Relaxed structures: I4/mcm Mo2B(001) on R-3m LiPb(10-11)

2 cells of Mo2B(001) on 5 of LiPb(10-11), with [110] along [2-31-1]; the film is strained by +0.8% and +0.5% in the plane and −0.5% along its normal. The learned potential PET-MAD placed the film on the substrate, for up to three pairs of terminations. DFT then relaxed up to 6 Å on each side of the interface, with the rest of the substrate held and the rest of the film rigid, and the same atoms of each slab alone.

The interface (20 B, 20 Li, 40 Mo and 20 Pb atoms), relaxed in r2SCAN+rVV10:
100
Lattice="-7.0328 3.5211 0 -3.5402 -7.0423 0 0 0 38.4" pbc="T T F"
Li -10.545 -3.491 6.987
Li -7.024 -3.491 6.987
Li -3.503 -3.491 6.987
Li -7.015 0.03 6.987
Li -3.494 0.03 6.987
Pb -5.269 -5.251 8.467
Pb -8.781 -1.73 8.467
Pb -5.26 -1.73 8.467
Pb -1.738 -1.73 8.467
Pb -5.25 1.791 8.467
Li -10.543 -3.492 10.21
Li -7.021 -3.492 10.21
Li -3.5 -3.492 10.21
Li -7.012 0.029 10.21
Li -3.491 0.029 10.21
Pb -5.272 -5.258 11.937
Pb -8.784 -1.737 11.937
Pb -5.263 -1.737 11.937
Pb -1.742 -1.737 11.937
Pb -5.253 1.784 11.937
Li -10.554 -3.502 13.698
Li -7.033 -3.502 13.698
Li -3.512 -3.502 13.698
Li -7.023 0.019 13.698
Li -3.502 0.019 13.698
Pb -5.324 -5.223 15.334
Pb -1.786 -1.796 15.336
Pb -8.742 -1.695 15.335
Pb -5.204 1.731 15.337
Pb -5.263 -1.747 15.367
Li -10.547 -3.51 16.872
Li -6.918 -3.474 17.259
Li -3.541 -3.412 17.258
Li -6.976 -0.104 17.262
Li -3.597 -0.036 17.256
Pb -5.143 -5.472 18.86
Pb -8.964 -1.884 18.862
Pb -1.543 -1.639 18.86
Pb -5.366 1.945 18.858
Pb -5.253 -1.765 19.208
Mo -5.73 -3.914 21.222
Mo -3.103 -2.243 21.219
Mo -7.399 -1.291 21.22
Mo -4.773 0.381 21.22
Mo -3.311 -4.922 21.393
Mo -8.413 -3.717 21.39
Mo -2.091 0.182 21.391
Mo -7.192 1.389 21.391
B -5.251 -1.767 22.115
B -10.538 -3.527 22.273
B -7.021 -5.288 22.607
B -8.768 -0.007 22.608
Mo -4.921 -5.614 23.61
Mo -6.654 -3.185 23.588
Mo -3.837 -3.167 23.589
Mo -9.099 -2.108 23.61
Mo -1.403 -1.427 23.61
Mo -6.665 -0.368 23.589
Mo -3.848 -0.349 23.587
Mo -5.581 2.08 23.61
B -7.021 -5.289 24.626
B -8.768 -0.007 24.625
B -10.538 -3.528 24.921
B -5.251 -1.767 24.962
Mo -3.187 -4.971 25.974
Mo -8.461 -3.84 25.974
Mo -5.582 -3.848 25.967
Mo -3.171 -2.092 25.967
Mo -7.331 -1.443 25.967
Mo -4.92 0.313 25.967
Mo -2.041 0.305 25.974
Mo -7.314 1.436 25.974
B -7.021 -5.288 27.134
B -10.537 -3.529 27.139
B -5.25 -1.768 27.139
B -8.767 -0.006 27.134
Mo -4.984 -5.613 28.326
Mo -6.693 -3.25 28.327
Mo -3.772 -3.206 28.326
Mo -9.098 -2.045 28.327
Mo -1.406 -1.489 28.327
Mo -6.731 -0.331 28.326
Mo -3.812 -0.284 28.327
Mo -5.518 2.076 28.326
B -7.021 -5.29 29.485
B -10.536 -3.528 29.482
B -5.25 -1.767 29.482
B -8.768 -0.008 29.485
Mo -3.177 -5.01 30.655
Mo -8.499 -3.85 30.652
Mo -5.577 -3.808 30.653
Mo -3.213 -2.09 30.652
Mo -7.291 -1.448 30.652
Mo -4.923 0.272 30.655
Mo -2.005 0.312 30.652
Mo -7.323 1.474 30.653
B -7.021 -5.29 31.32
B -10.537 -3.53 31.321
B -5.251 -1.769 31.321
B -8.767 -0.008 31.32

The strained slab of I4/mcm Mo2B(001) alone (20 B and 40 Mo atoms), relaxed in r2SCAN+rVV10:
60
Lattice="-7.0328 3.5211 0 -3.5402 -7.0423 0 0 0 23.04" pbc="T T F"
Mo -3.277 -5.135 6.519
Mo -8.608 -3.753 6.522
Mo -5.466 -3.699 6.521
Mo -3.32 -1.992 6.522
Mo -7.169 -1.556 6.521
Mo -5.022 0.147 6.519
Mo -1.88 0.205 6.52
Mo -7.213 1.582 6.522
B -7.015 -5.297 7.345
B -8.761 -0.015 7.346
B -10.531 -3.536 7.849
B -5.245 -1.775 7.848
Mo -5.034 -5.59 8.791
Mo -6.714 -3.315 8.79
Mo -3.708 -3.243 8.79
Mo -9.062 -1.996 8.79
Mo -1.428 -1.554 8.791
Mo -6.781 -0.308 8.791
Mo -3.775 -0.236 8.79
Mo -5.455 2.039 8.79
B -10.531 -3.536 9.827
B -5.244 -1.776 9.827
B -7.015 -5.296 10.146
B -8.761 -0.015 10.146
Mo -3.205 -5.038 11.158
Mo -8.513 -3.822 11.158
Mo -5.538 -3.795 11.158
Mo -3.226 -2.062 11.158
Mo -7.263 -1.489 11.158
Mo -4.951 0.244 11.158
Mo -1.976 0.271 11.158
Mo -7.284 1.487 11.158
B -7.014 -5.295 12.33
B -10.53 -3.537 12.335
B -5.244 -1.776 12.335
B -8.76 -0.014 12.33
Mo -4.978 -5.621 13.521
Mo -6.686 -3.258 13.522
Mo -3.766 -3.214 13.521
Mo -9.092 -2.052 13.523
Mo -1.4 -1.497 13.522
Mo -6.724 -0.339 13.521
Mo -3.805 -0.292 13.523
Mo -5.512 2.068 13.521
B -7.015 -5.298 14.68
B -10.53 -3.535 14.678
B -5.243 -1.775 14.678
B -8.761 -0.016 14.68
Mo -8.493 -3.858 15.848
Mo -5.57 -3.816 15.848
Mo -3.206 -2.097 15.848
Mo -7.285 -1.456 15.848
Mo -1.998 0.304 15.848
Mo -7.316 1.466 15.848
Mo -3.171 -5.017 15.851
Mo -4.917 0.264 15.851
B -7.014 -5.297 16.516
B -10.531 -3.538 16.516
B -5.244 -1.777 16.516
B -8.761 -0.016 16.516

The interface (20 B, 20 Li, 40 Mo and 20 Pb atoms), relaxed in r2SCAN+rVV10:
100
Lattice="-7.0328 3.5211 0 -3.5402 -7.0423 0 0 0 38.4" pbc="T T F"
Pb -5.282 -5.262 7.102
Pb -8.793 -1.741 7.102
Pb -5.272 -1.74 7.102
Pb -1.751 -1.74 7.102
Pb -5.263 1.781 7.102
Li -10.553 -3.499 8.845
Li -7.032 -3.499 8.845
Li -3.511 -3.499 8.845
Li -7.023 0.022 8.845
Li -3.502 0.022 8.845
Pb -5.277 -5.261 10.452
Pb -8.789 -1.74 10.452
Pb -5.267 -1.74 10.452
Pb -1.746 -1.74 10.452
Pb -5.258 1.782 10.452
Li -10.554 -3.502 12.199
Li -7.033 -3.502 12.199
Li -3.512 -3.502 12.199
Li -7.023 0.019 12.199
Li -3.502 0.019 12.199
Pb -5.282 -5.268 13.959
Pb -8.793 -1.746 13.959
Pb -5.272 -1.746 13.959
Pb -1.751 -1.746 13.959
Pb -5.263 1.775 13.959
Li -3.49 -0.045 15.575
Li -0.187 -0.064 15.983
Li -6.898 0.261 16.052
Li -2.976 -3.855 16.254
Li -7.83 -3.187 16.272
Pb -5.749 -5.003 16.995
Pb -5.163 -1.983 16.984
Pb -5.944 1.944 18.591
Pb -8.861 -1.853 18.71
Li -3.637 0.147 18.662
Li -4.435 -6.492 18.966
Li -4.221 -3.711 18.968
Li -6.269 -0.69 19.071
Pb -2.106 -2.072 19.172
Li -7.128 -3.922 19.368
Mo -9.752 -3.426 21.201
Mo -4.594 0.905 21.189
Mo -5.396 -4.515 21.322
Mo -2.54 -4.191 21.334
Mo -7.067 -1.828 21.315
Mo -4.408 -1.97 21.351
Mo -2.131 -0.065 21.4
Mo -7.235 1.146 21.383
B -7.584 -3.988 21.971
B -2.301 -2.177 22.429
B -5.818 -0.424 22.633
B -4.027 -5.718 22.654
Mo -6.175 -5.347 23.613
Mo -3.734 -3.62 23.62
Mo -8.966 -2.551 23.563
Mo -6.177 -2.543 23.605
Mo -0.84 -0.755 23.619
Mo -3.729 -0.747 23.617
Mo -7.898 -0.105 23.621
Mo -5.439 1.694 23.574
B -4.048 -5.706 24.635
B -5.811 -0.422 24.631
B -2.294 -2.181 24.889
B -7.595 -3.942 24.976
Mo -5.501 -4.27 25.966
Mo -2.605 -4.25 25.984
Mo -9.662 -3.612 25.968
Mo -7.25 -1.86 25.969
Mo -4.372 -1.875 25.979
Mo -1.989 -0.105 25.976
Mo -7.251 1.036 25.978
Mo -4.378 1.017 25.968
B -4.066 -5.701 27.137
B -7.582 -3.942 27.142
B -2.296 -2.182 27.142
B -5.812 -0.419 27.137
Mo -6.104 -5.38 28.329
Mo -3.738 -3.663 28.33
Mo -9.062 -2.505 28.329
Mo -6.144 -2.458 28.33
Mo -3.776 -0.745 28.329
Mo -0.857 -0.697 28.33
Mo -7.85 -0.098 28.329
Mo -5.484 1.619 28.33
B -4.067 -5.703 29.488
B -7.582 -3.941 29.485
B -2.295 -2.18 29.485
B -5.813 -0.422 29.488
Mo -5.545 -4.263 30.655
Mo -2.622 -4.221 30.656
Mo -9.623 -3.622 30.655
Mo -7.255 -1.902 30.659
Mo -4.337 -1.862 30.655
Mo -1.969 -0.141 30.659
Mo -7.291 1.018 30.655
Mo -4.368 1.061 30.656
B -4.066 -5.703 31.324
B -7.583 -3.943 31.324
B -2.296 -2.183 31.324
B -5.813 -0.421 31.324

The interface (20 B, 20 Li, 40 Mo and 20 Pb atoms), relaxed in r2SCAN+rVV10:
100
Lattice="-7.0328 3.5211 0 -3.5402 -7.0423 0 0 0 38.4" pbc="T T F"
Pb -5.282 -5.262 7.404
Pb -8.793 -1.741 7.404
Pb -5.272 -1.74 7.404
Pb -1.751 -1.74 7.404
Pb -5.263 1.781 7.404
Li -10.553 -3.499 9.147
Li -7.032 -3.499 9.147
Li -3.511 -3.499 9.147
Li -7.023 0.022 9.147
Li -3.502 0.022 9.147
Pb -5.277 -5.261 10.754
Pb -8.789 -1.74 10.754
Pb -5.267 -1.74 10.754
Pb -1.746 -1.74 10.754
Pb -5.258 1.782 10.754
Li -10.554 -3.502 12.5
Li -7.033 -3.502 12.5
Li -3.512 -3.502 12.5
Li -7.023 0.019 12.5
Li -3.502 0.019 12.5
Pb -5.282 -5.268 14.261
Pb -8.793 -1.746 14.261
Pb -5.272 -1.746 14.261
Pb -1.751 -1.746 14.261
Pb -5.263 1.775 14.261
Li -7.046 -3.578 16.016
Li -3.645 -3.62 16.244
Li -10.487 -3.425 16.18
Li -2.965 -0.094 16.344
Li -7.641 0.201 16.416
Pb -5.508 -1.55 17.24
Pb -5.18 1.494 17.284
Pb -8.691 -2.018 18.921
Pb -4.908 -5.541 19.043
Pb -1.874 -2.331 19.041
Li -3.764 -0.159 19.329
Li -7.214 -4.349 19.376
Li -6.518 -0.11 19.417
Li -6.539 2.735 19.397
Li -4.745 -2.643 19.491
B -3.353 -3.991 20.931
B -6.794 -2.238 20.892
B -1.55 -0.466 20.904
B -5.085 1.281 20.859
Mo -3.625 -6.055 21.73
Mo -8.322 -3.699 21.707
Mo -5.4 -3.733 21.741
Mo -3.025 -1.954 21.714
Mo -8.311 -0.789 21.7
Mo -5.367 -0.778 21.738
Mo -3.041 0.981 21.711
Mo -7.129 1.567 21.726
B -6.844 -2.24 22.84
B -5.079 1.292 22.82
B -3.326 -4 22.881
B -1.563 -0.482 22.857
Mo -4.77 -5.488 24.069
Mo -7.174 -4.283 24.056
Mo -4.801 -2.562 24.069
Mo -1.878 -2.527 24.068
Mo -8.877 -1.923 24.056
Mo -6.511 -0.198 24.059
Mo -3.597 -0.159 24.061
Mo -6.549 2.724 24.062
B -3.323 -4.006 25.275
B -6.844 -2.244 25.283
B -1.557 -0.485 25.282
B -5.073 1.279 25.288
Mo -3.647 -6.046 26.436
Mo -8.291 -3.723 26.436
Mo -5.367 -3.689 26.436
Mo -3.005 -1.962 26.436
Mo -8.316 -0.798 26.435
Mo -5.393 -0.765 26.436
Mo -3.03 0.962 26.435
Mo -7.113 1.593 26.436
B -3.325 -4.005 27.585
B -6.841 -2.244 27.578
B -1.555 -0.483 27.578
B -5.071 1.277 27.585
Mo -4.753 -5.495 28.816
Mo -7.188 -4.273 28.818
Mo -4.815 -2.584 28.817
Mo -1.902 -2.513 28.818
Mo -8.871 -1.904 28.819
Mo -6.499 -0.214 28.816
Mo -3.585 -0.144 28.819
Mo -6.561 2.698 28.817
B -3.325 -4.006 30.141
B -5.072 1.276 30.141
B -6.85 -2.244 30.162
B -1.563 -0.484 30.162
Mo -3.648 -6.046 31.067
Mo -8.299 -3.725 31.069
Mo -5.371 -3.693 31.069
Mo -3.013 -1.965 31.069
Mo -8.316 -0.782 31.074
Mo -5.395 -0.764 31.067
Mo -3.03 0.978 31.074
Mo -7.117 1.589 31.069

The strained slab of I4/mcm Mo2B(001) alone (20 B and 40 Mo atoms), relaxed in r2SCAN+rVV10:
60
Lattice="-7.0328 3.5211 0 -3.5402 -7.0423 0 0 0 23.04" pbc="T T F"
B -3.327 -3.999 6.484
B -6.843 -2.238 6.483
B -1.557 -0.478 6.483
B -5.073 1.283 6.484
Mo -3.625 -6.053 7.186
Mo -8.315 -3.705 7.186
Mo -5.381 -3.707 7.188
Mo -3.029 -1.944 7.186
Mo -8.306 -0.77 7.188
Mo -5.371 -0.771 7.186
Mo -3.019 0.991 7.188
Mo -7.127 1.575 7.188
B -3.327 -3.999 8.355
B -6.843 -2.238 8.351
B -1.557 -0.477 8.352
B -5.073 1.283 8.355
Mo -4.763 -5.484 9.516
Mo -7.176 -4.274 9.516
Mo -4.808 -2.564 9.516
Mo -1.89 -2.513 9.516
Mo -8.878 -1.912 9.516
Mo -6.51 -0.202 9.516
Mo -3.591 -0.151 9.516
Mo -6.554 2.717 9.516
B -3.327 -3.999 10.747
B -5.073 1.283 10.747
B -6.843 -2.238 10.756
B -1.557 -0.478 10.756
Mo -3.648 -6.041 11.885
Mo -8.293 -3.717 11.885
Mo -5.368 -3.683 11.885
Mo -3.006 -1.956 11.885
Mo -8.317 -0.793 11.884
Mo -5.394 -0.759 11.885
Mo -3.031 0.968 11.884
Mo -7.114 1.599 11.885
B -3.326 -3.999 13.034
B -6.842 -2.238 13.027
B -1.556 -0.477 13.027
B -5.073 1.282 13.034
Mo -4.754 -5.49 14.265
Mo -7.189 -4.268 14.267
Mo -4.816 -2.578 14.267
Mo -1.903 -2.507 14.267
Mo -8.872 -1.899 14.268
Mo -6.5 -0.208 14.265
Mo -3.586 -0.138 14.268
Mo -6.563 2.703 14.267
B -3.327 -4.001 15.59
B -6.851 -2.239 15.611
B -1.565 -0.478 15.611
B -5.073 1.281 15.59
Mo -3.65 -6.04 16.516
Mo -8.3 -3.72 16.518
Mo -5.372 -3.688 16.518
Mo -3.014 -1.959 16.518
Mo -8.318 -0.777 16.523
Mo -5.396 -0.758 16.516
Mo -3.031 0.984 16.523
Mo -7.119 1.594 16.518
